Relaxed point defects in CuGa3As2Te2 (P-4m2)

Each is one defect in a periodic cell, named by the atoms that it adds and removes. Nearby atoms may have rearranged, and its site needn't be the most stable one. Unless it was free, the lattice is the bulk crystal's, which may come from another functional.

Zn in place of one Ga atom (As32Cu16Ga47Te32Zn, charge -1), relaxed in r2SCAN+rVV10:
128
Lattice="-16.3918 0 0 0 -16.3918 0 -8.1959 -8.1959 11.7329" pbc="T T T"
Cu -4.094 -16.392 0.004
Cu -16.392 -12.287 0.009
Cu -12.306 -12.288 0.007
Cu -8.206 -12.294 0.003
Cu -4.1 -12.294 0.004
Cu -12.299 -8.198 0.002
Cu -0.001 -8.196 0.003
Cu -12.298 -4.1 0
Cu -0.001 -4.098 0
Cu -16.386 -0.008 0.007
Cu -12.298 -0.013 0.003
Cu -8.199 -0.001 0.002
Te -14.347 -16.376 1.468
Te -10.253 -16.376 1.477
Te -6.154 -16.379 1.476
Te -2.054 -16.374 1.481
Te -14.353 -12.294 1.475
Te -10.258 -12.293 1.48
Te -6.16 -12.289 1.477
Te -2.06 -12.294 1.483
Te -14.353 -8.185 1.481
Te -10.256 -8.189 1.479
Te -6.159 -8.189 1.475
Te -2.061 -8.188 1.478
Te -14.353 -4.095 1.478
Te -10.255 -4.088 1.477
Te -6.157 -4.087 1.475
Te -2.059 -4.087 1.478
Ga -18.435 -18.422 3.115
Ga -14.347 -18.401 3.076
Ga -10.262 -18.423 3.114
Ga -6.152 -18.427 3.116
Ga -18.429 -14.335 3.147
Zn -14.349 -14.337 3.102
Ga -10.267 -14.335 3.141
Ga -6.153 -14.333 3.123
Ga -14.35 -10.266 3.082
Ga -18.437 -10.243 3.117
Ga -10.262 -10.245 3.116
Ga -6.154 -10.24 3.117
Ga -18.441 -6.136 3.114
Ga -14.348 -6.137 3.107
Ga -10.257 -6.137 3.115
Ga -6.153 -6.137 3.114
As -16.387 -18.424 4.481
As -12.309 -18.427 4.481
As -8.205 -18.44 4.483
As -4.101 -18.439 4.484
As -16.38 -14.339 4.464
As -12.317 -14.339 4.457
As -8.2 -14.342 4.485
As -4.11 -14.34 4.486
As -16.39 -10.257 4.485
As -12.309 -10.255 4.484
As -8.205 -10.243 4.485
As -4.103 -10.244 4.485
As -16.394 -6.144 4.488
As -12.303 -6.144 4.49
As -8.203 -6.147 4.486
As -4.103 -6.146 4.486
Ga -16.407 -16.356 5.85
Ga -12.285 -16.355 5.846
Ga -12.285 -12.327 5.849
Ga -16.391 -20.476 5.857
Ga -12.295 -20.476 5.859
Ga -8.199 -20.487 5.87
Ga -4.099 -20.487 5.87
Ga -8.199 -16.389 5.868
Ga -4.101 -16.389 5.869
Ga -16.405 -12.327 5.852
Ga -8.199 -12.296 5.867
Ga -4.101 -12.296 5.87
Ga -16.392 -8.205 5.858
Ga -12.297 -8.205 5.859
Ga -8.2 -8.198 5.871
Ga -4.099 -8.198 5.87
As -18.438 -20.489 7.246
As -14.343 -20.489 7.246
As -18.445 -16.395 7.248
As -14.345 -16.386 7.228
As -10.247 -16.396 7.246
As -18.444 -12.296 7.248
As -14.344 -12.301 7.231
As -10.245 -12.295 7.246
As -6.15 -12.296 7.25
As -18.438 -8.2 7.247
As -14.344 -8.2 7.247
As -10.25 -8.201 7.25
As -10.248 -20.489 7.25
As -6.148 -20.493 7.254
As -6.15 -16.395 7.25
As -6.148 -8.197 7.252
Ga -18.436 -18.437 8.616
Ga -14.329 -18.428 8.604
Ga -10.219 -18.435 8.619
Ga -6.132 -18.442 8.627
Ga -18.432 -14.346 8.615
Ga -14.331 -14.345 8.605
Ga -10.23 -14.346 8.613
Ga -6.134 -14.346 8.621
Ga -18.432 -10.254 8.615
Ga -14.327 -10.26 8.608
Ga -10.221 -10.255 8.618
Ga -6.132 -10.249 8.624
Ga -18.436 -6.149 8.617
Ga -14.33 -6.148 8.616
Ga -10.221 -6.149 8.621
Ga -6.133 -6.15 8.634
Te -16.378 -18.449 10.249
Te -20.473 -22.547 10.268
Te -16.382 -22.545 10.256
Te -12.28 -22.544 10.256
Te -8.184 -22.545 10.27
Te -20.473 -18.45 10.259
Te -12.282 -18.45 10.25
Te -8.183 -18.449 10.26
Te -20.477 -14.352 10.257
Te -16.378 -14.35 10.253
Te -12.285 -14.349 10.252
Te -8.186 -14.35 10.255
Te -20.472 -10.254 10.254
Te -16.377 -10.25 10.25
Te -8.183 -10.251 10.256
Te -12.28 -10.249 10.252
Cu -16.398 -16.396 11.73
Cu -12.297 -16.395 11.729
Cu -16.396 -12.294 11.729
Cu -12.295 -12.293 11.73
